Relaxed structures from a DFT study of one H2 molecule in amorphous sp²-bonded BN

They can include metastable forms, forms that only their symmetry keeps from distorting, and reference structures, such as a clean host or a free molecule. Many lattices were held, and may come from another functional. Learned potentials proposed many of the starting structures, and made any amorphous part.

A cell of the film with one added H2 (66 B, 2 H and 66 N atoms), relaxed in r2SCAN+rVV10:
134
Lattice="10.7095 0.0371 0.2202 0.0365 11.1966 -0.1122 0.2202 -0.1127 10.8775" pbc="T T T"
N 2.173 4.307 0.044
N 4.507 5.325 0.068
N 5.908 3.244 0.169
N 3.981 1.625 0.275
N 2.659 7.052 0.335
N 6.749 0.874 0.414
B 6.998 2.332 0.495
B 9.306 7.546 0.503
B 9.754 3.102 0.593
B 5.714 4.627 0.616
B 3.447 8.223 0.565
N 8.217 2.981 0.849
N 10.305 1.671 0.867
B 3.535 6.017 0.923
N 5.866 9.776 0.861
B 9.828 9.875 0.898
N 8.538 6.491 1.24
B 2.271 3.581 1.275
N 10.123 8.475 1.262
B 6.603 11.022 1.277
B 0.699 1.599 1.507
B 3.814 1.96 1.67
B 5.589 8.602 1.728
N 6.499 5.092 1.768
B 7.162 6.417 1.785
N 4.196 8.201 1.817
N 3.596 3.41 1.897
N 9.761 4.231 1.867
B 9.601 5.739 1.904
N 1.175 2.935 1.998
B 8.39 3.578 2.081
N 9.663 10.66 2.117
N 1.208 0.412 2.196
N 3.616 5.818 2.374
N 6.524 7.61 2.423
B 0.139 3.767 2.514
B 10.708 7.967 2.549
N 7.234 11.148 2.609
B 4.09 4.459 2.703
N 10.563 6.504 2.709
N 3.651 1.053 2.771
B 3.712 7.18 2.816
B 8.45 10.408 2.852
B 10.741 11.079 2.904
B 2.431 0.325 3.001
B 6.45 4.203 2.998
N 7.656 3.476 3.342
N 0.921 8.556 3.323
N 5.196 4.077 3.631
B 0.338 5.806 3.695
N 0.1 4.375 3.796
B 5.997 7.716 3.805
B 1.117 9.916 3.905
B 6.786 0.575 3.95
N 8.551 9.582 4.04
N 2.394 10.644 4.034
B 4.358 1.302 4.05
B 1.728 7.6 4.112
N 3.158 7.632 4.111
N 6.128 9.09 4.289
N 5.408 0.345 4.419
N 10.687 10.828 4.387
B 8.108 2.704 4.542
N 1.087 6.472 4.75
N 5.313 6.797 4.7
B 5.217 10.125 4.696
N 7.792 1.336 4.848
B 7.48 9.005 4.789
B 4.659 3.625 4.918
B 9.454 10.287 4.894
N 3.94 2.379 4.978
B 4.036 7.352 5.164
B 10.286 4.124 5.297
B 3.06 10.825 5.313
B 5.747 5.693 5.485
N 8.905 3.505 5.576
N 4.115 9.882 5.557
N 7.184 5.739 5.803
B 1.403 5.616 5.92
N 4.744 4.622 5.984
N 0.386 4.632 6.108
N 7.8 8.355 6.092
B 8.278 0.775 6.216
B 3.233 2.014 6.198
N 8.857 10.607 6.208
B 7.893 4.568 6.272
N 2.865 0.622 6.472
B 7.619 6.996 6.59
N 3.786 7.693 6.575
B 3.815 9.118 6.726
B 3.498 4.477 6.778
N 2.511 5.612 6.935
B 8.432 9.389 6.942
H 5.434 2.027 7.244
B 8.961 2.974 7.196
N 3.125 3.064 7.203
N 8.337 1.641 7.34
H 6.12 1.791 7.415
B 2.966 6.936 7.457
N 8.08 4.201 7.605
B 10.672 4.391 7.66
B 3.184 0.082 7.809
N 10.322 3.046 7.865
N 8.081 6.743 7.944
N 3.351 9.81 7.916
B 8.648 5.417 8.118
N 8.8 9.085 8.332
N 10.056 5.446 8.437
B 3.439 2.503 8.505
B 8.574 1.049 8.623
N 3.397 1.063 8.838
N 2.689 7.535 8.779
B 8.771 7.727 8.762
N 7.783 11.116 8.926
B 3.312 8.871 9.057
B 10.285 2.716 9.24
B 8.843 10.146 9.327
N 4.202 3.338 9.412
N 9.574 1.477 9.545
B 10.483 6.287 9.464
N 5.36 10.898 9.649
N 1.044 5.886 9.86
B 2.193 6.79 9.943
N 9.573 7.332 9.927
B 6.683 0.176 9.973
B 4.215 0.652 9.969
N 10.725 3.567 10.313
B 3.758 4.374 10.278
B 1.1 4.508 10.262
N 3.904 9.084 10.401
B 4.885 2.648 10.507
N 9.691 10.429 10.524
B 5.122 9.862 10.612
B 9.904 0.713 10.733
